Relaxed point defects in InHf4N3 (P63/mmc)

Each is one defect in a periodic cell, named by the atoms that it adds and removes. Nearby atoms may have rearranged, and its site needn't be the most stable one. Unless it was free, the lattice is the bulk crystal's, which may come from another functional.

Cu in place of one In atom (CuHf56In13N42), relaxed in r2SCAN:
112
Lattice="-8.0169 -2.7771 0 6.4135 -5.5543 0 0 0 25.3916" pbc="T T T"
N -3.203 -5.552 0.017
N 0.004 -5.551 0.017
N 3.211 -5.552 0.017
N -8.012 -2.775 0.017
N -4.806 -2.774 0.017
N -1.599 -2.775 0.017
N 1.607 -2.775 0.016
Hf -1.599 -6.477 1.382
Hf 1.607 -6.476 1.378
Hf -6.409 -3.703 1.38
Hf -3.203 -3.702 1.378
Hf 0.007 -3.699 1.38
Hf 3.208 -3.699 1.38
Hf -1.598 -0.923 1.378
N 0.012 -7.408 2.618
N -4.8 -4.632 2.626
N -1.599 -4.617 2.618
N 1.599 -4.629 2.626
N 4.806 -4.631 2.617
N -3.203 -1.849 2.613
N 0.006 -1.841 2.626
Hf -1.599 -8.3 3.907
Hf -3.178 -5.567 3.907
Hf -0.021 -5.566 3.907
Hf 3.204 -5.555 3.899
Hf -4.8 -2.779 3.899
Hf -1.599 -2.768 3.899
Hf 1.607 -2.774 3.91
Cu -1.606 -6.482 6.346
In 1.524 -6.491 6.349
In -3.152 -3.767 6.349
In -0.035 -3.781 6.349
In 3.297 -3.694 6.349
In -6.462 -3.629 6.349
In -1.571 -0.847 6.349
Hf -1.602 -8.303 8.791
Hf -3.182 -5.569 8.791
Hf -0.025 -5.568 8.791
Hf 3.201 -5.557 8.799
Hf -4.803 -2.781 8.799
Hf -1.602 -2.77 8.799
Hf 1.604 -2.777 8.788
N 0.008 -7.41 10.08
N -4.803 -4.634 10.072
N -1.603 -4.62 10.08
N 1.596 -4.631 10.072
N 4.803 -4.633 10.08
N -3.206 -1.851 10.084
N 0.002 -1.843 10.072
Hf -1.603 -6.48 11.315
Hf 1.603 -6.479 11.32
Hf -6.413 -3.706 11.318
Hf -3.207 -3.704 11.32
Hf 0.003 -3.701 11.317
Hf 3.205 -3.701 11.318
Hf -1.602 -0.926 11.32
N -3.207 -5.554 12.68
N 0.001 -5.554 12.68
N 3.208 -5.554 12.68
N -4.81 -2.777 12.68
N -1.603 -2.777 12.68
N 1.604 -2.777 12.681
N 0.001 0 12.68
Hf 0.001 -7.406 14.031
Hf -4.81 -4.629 14.031
Hf -1.603 -4.628 14.031
Hf 1.604 -4.628 14.031
Hf 4.811 -4.629 14.031
Hf -3.206 -1.851 14.031
Hf 0.001 -1.852 14.031
N -1.603 -6.48 15.267
N 1.604 -6.48 15.267
N -6.413 -3.703 15.267
N -3.207 -3.703 15.267
N 0.001 -3.703 15.267
N 3.207 -3.703 15.267
N -1.602 -0.926 15.267
Hf -3.206 -5.554 16.568
Hf 0 -5.554 16.568
Hf 3.207 -5.554 16.569
Hf -8.016 -2.777 16.568
Hf -4.809 -2.777 16.569
Hf -1.603 -2.777 16.569
Hf 1.604 -2.777 16.569
In 0.002 -7.404 19.044
In -4.808 -4.628 19.044
In -1.601 -4.627 19.044
In 1.605 -4.627 19.044
In 4.813 -4.627 19.044
In -3.204 -1.85 19.044
In 0.003 -1.85 19.044
Hf -1.599 -8.329 21.521
Hf -3.203 -5.552 21.521
Hf 0.004 -5.552 21.521
Hf 3.211 -5.552 21.52
Hf -4.806 -2.775 21.52
Hf -1.599 -2.774 21.52
Hf 1.607 -2.775 21.52
N -1.599 -6.477 22.822
N 1.607 -6.477 22.822
N -6.41 -3.7 22.822
N -3.203 -3.701 22.822
N 0.004 -3.7 22.822
N 3.211 -3.7 22.822
N -1.599 -0.923 22.822
Hf 0.004 -7.403 24.058
Hf -4.807 -4.626 24.058
Hf -1.599 -4.626 24.058
Hf 1.608 -4.625 24.058
Hf 4.814 -4.626 24.058
Hf -3.203 -1.849 24.058
Hf 0.005 -1.85 24.058

Cu in place of one Hf atom (CuHf55In14N42), relaxed in r2SCAN:
112
Lattice="-8.0169 -2.7771 0 6.4135 -5.5543 0 0 0 25.3916" pbc="T T T"
N -3.212 -5.549 -0.001
N -4.803 -2.775 -0.001
N -1.605 -2.784 -0.001
Hf 1.675 -6.453 1.338
Hf -0.013 -3.778 1.338
Hf 3.148 -3.654 1.338
Hf -1.601 -6.52 1.392
Hf -6.449 -3.685 1.392
Hf -3.207 -3.703 1.366
Hf -1.57 -0.904 1.392
N 0.055 -7.379 2.533
N 4.76 -4.594 2.533
N -0.005 -1.912 2.533
N -4.827 -4.616 2.604
N -1.606 -4.65 2.604
N 1.603 -4.629 2.607
N -3.187 -1.843 2.604
Hf -3.199 -5.588 3.857
Hf -0.004 -5.601 3.857
Hf 3.249 -5.535 3.857
Hf -4.843 -2.767 3.857
Hf -1.578 -2.753 3.857
Hf 1.565 -2.75 3.857
Cu 0 0 4.506
In -1.605 -6.451 6.349
In 1.588 -6.481 6.33
In -6.388 -3.716 6.349
In -3.207 -3.703 6.327
In 0.007 -3.689 6.33
In 3.215 -3.716 6.33
In -1.628 -0.942 6.349
Hf -3.214 -5.553 8.806
Hf 0.001 -5.552 8.806
Hf 3.204 -5.554 8.806
Hf -4.806 -2.772 8.806
Hf -1.601 -2.784 8.806
Hf 1.605 -2.78 8.806
Hf 0 0 8.815
N 0.006 -7.403 10.097
N -4.811 -4.627 10.102
N -1.604 -4.63 10.102
N 1.603 -4.629 10.102
N 4.805 -4.625 10.097
N -3.205 -1.851 10.102
N 0 -1.858 10.097
Hf -1.603 -6.483 11.333
Hf 1.6 -6.482 11.336
Hf -6.417 -3.702 11.333
Hf -3.207 -3.703 11.333
Hf 0 -3.699 11.336
Hf 3.21 -3.705 11.336
Hf -1.601 -0.924 11.333
N -3.207 -5.554 12.69
N 0 -5.554 12.691
N 3.207 -5.554 12.691
N -4.81 -2.777 12.69
N -1.603 -2.777 12.69
N 1.603 -2.777 12.691
N 0 0 12.691
Hf 0 -7.406 14.044
Hf -4.812 -4.627 14.042
Hf -1.604 -4.631 14.042
Hf 1.603 -4.629 14.044
Hf 4.81 -4.628 14.044
Hf -3.205 -1.851 14.042
Hf 0 -1.851 14.044
N -1.603 -6.48 15.277
N 1.603 -6.48 15.277
N -6.413 -3.703 15.277
N -3.207 -3.703 15.277
N 0 -3.703 15.277
N 3.207 -3.703 15.277
N -1.604 -0.926 15.277
Hf -3.207 -5.554 16.573
Hf 0 -5.554 16.574
Hf 3.206 -5.555 16.574
Hf -4.81 -2.777 16.573
Hf -1.603 -2.777 16.573
Hf 1.604 -2.777 16.574
Hf 0 0 16.573
In -0.001 -7.407 19.04
In -4.81 -4.628 19.04
In -1.604 -4.628 19.04
In 1.603 -4.629 19.039
In 4.812 -4.629 19.04
In -3.207 -1.852 19.04
In 0 -1.85 19.04
Hf -3.205 -5.553 21.505
Hf 0.001 -5.555 21.501
Hf 3.207 -5.553 21.501
Hf -4.81 -2.779 21.505
Hf -1.605 -2.777 21.505
Hf 1.602 -2.777 21.501
Hf 0 0 21.51
N -1.603 -6.483 22.81
N 1.604 -6.483 22.808
N -6.416 -3.701 22.81
N -3.207 -3.703 22.806
N -0.003 -3.702 22.808
N 3.209 -3.7 22.808
N -1.601 -0.924 22.81
Hf -4.811 -4.622 24.035
Hf -1.608 -4.633 24.035
Hf 1.603 -4.629 24.029
Hf -3.201 -1.854 24.035
Hf -0.001 -7.401 24.053
Hf 4.806 -4.632 24.053
Hf 0.005 -1.853 24.053
N 0.002 -5.573 25.371
N 3.221 -5.543 25.371
N 1.586 -2.77 25.371
N 0 0 25.388

Cu in place of one N atom (CuHf56In14N41), relaxed in r2SCAN:
112
Lattice="-8.0169 -2.7771 0 6.4135 -5.5543 0 0 0 25.3916" pbc="T T T"
N -3.207 -5.554 0.012
N 0 -5.554 0.012
N 3.207 -5.555 0.012
N -4.81 -2.776 0.012
N -1.604 -2.778 0.012
N 1.603 -2.777 0.013
N 0 0 0.012
Hf -1.603 -6.48 1.36
Hf 1.603 -6.48 1.361
Hf -6.413 -3.703 1.36
Hf -3.207 -3.704 1.361
Hf -0.001 -3.702 1.36
Hf 3.207 -3.704 1.36
Hf -1.603 -0.925 1.361
N 0 -7.406 2.591
N -4.81 -4.628 2.591
N -1.604 -4.628 2.591
N 1.603 -4.629 2.591
N 4.81 -4.629 2.591
N -3.207 -1.851 2.59
N 0 -1.851 2.591
Hf -3.207 -5.555 3.88
Hf 0 -5.553 3.88
Hf 3.207 -5.555 3.881
Hf -4.81 -2.777 3.881
Hf -1.604 -2.777 3.881
Hf 1.603 -2.777 3.88
Hf 0.001 0 3.88
In -1.603 -6.48 6.333
In 1.602 -6.48 6.33
In -6.415 -3.704 6.332
In -3.206 -3.703 6.33
In 0.002 -3.703 6.332
In 3.206 -3.701 6.332
In -1.603 -0.925 6.33
Hf -3.204 -5.554 8.785
Hf -0.001 -5.557 8.785
Hf 3.204 -5.554 8.776
Hf 6.412 -5.552 8.785
Hf -4.809 -2.78 8.776
Hf -1.601 -2.775 8.776
Hf 1.603 -2.777 8.779
N -0.004 -7.405 10.081
N -4.813 -4.626 10.081
N -1.602 -4.632 10.081
N 1.607 -4.627 10.081
N 4.812 -4.626 10.081
N -3.207 -1.851 10.081
N -0.001 -1.855 10.081
Hf 1.601 -6.473 11.314
Hf -6.421 -3.702 11.317
Hf -3.211 -3.708 11.314
Hf 0.003 -3.71 11.317
Hf 3.211 -3.697 11.317
Hf -1.596 -0.927 11.314
Hf -1.603 -6.48 11.354
N 3.182 -5.564 12.649
N -3.224 -5.545 12.64
N 0.016 -5.544 12.64
N -4.789 -2.794 12.649
N -1.599 -2.751 12.649
N 0.001 -0.019 12.64
N 1.603 -2.777 12.661
Hf 0.042 -7.432 13.976
Hf 4.766 -4.652 13.976
Hf -4.796 -4.645 14.039
Hf -1.602 -4.579 13.976
Hf 1.582 -4.632 14.039
Hf -3.207 -1.851 14.034
Hf 0.008 -1.831 14.039
N 1.653 -6.474 15.287
N -6.403 -3.731 15.273
N -3.237 -3.662 15.287
N 0.019 -3.679 15.273
N 3.177 -3.698 15.273
N -1.623 -0.972 15.287
Cu -1.603 -6.48 15.514
Hf 3.253 -5.529 16.569
Hf -4.855 -2.75 16.569
Hf -1.604 -2.83 16.569
Hf 1.603 -2.777 16.608
Hf -3.394 -5.446 16.662
Hf 0.188 -5.446 16.662
Hf 0 -0.217 16.662
In -3.207 -1.851 19.041
In -0.006 -7.39 19.072
In -4.871 -4.569 19.107
In -1.614 -4.641 19.072
In 1.685 -4.606 19.107
In 4.827 -4.631 19.072
In -0.021 -1.933 19.107
Hf -3.209 -5.555 21.533
Hf 0.001 -5.552 21.533
Hf 3.209 -5.56 21.541
Hf -4.806 -2.773 21.541
Hf -1.609 -2.776 21.541
Hf 1.603 -2.777 21.549
Hf 0.002 -0.002 21.533
N -1.603 -6.48 22.813
N 1.6 -6.478 22.821
N -6.411 -3.699 22.821
N -3.207 -3.706 22.821
N -0.005 -3.702 22.821
N 3.209 -3.707 22.821
N -1.601 -0.924 22.821
Hf -0.002 -7.404 24.051
Hf -4.81 -4.629 24.053
Hf -1.604 -4.631 24.051
Hf 1.603 -4.629 24.053
Hf 4.813 -4.628 24.051
Hf -3.207 -1.851 24.054
Hf 0 -1.851 24.053
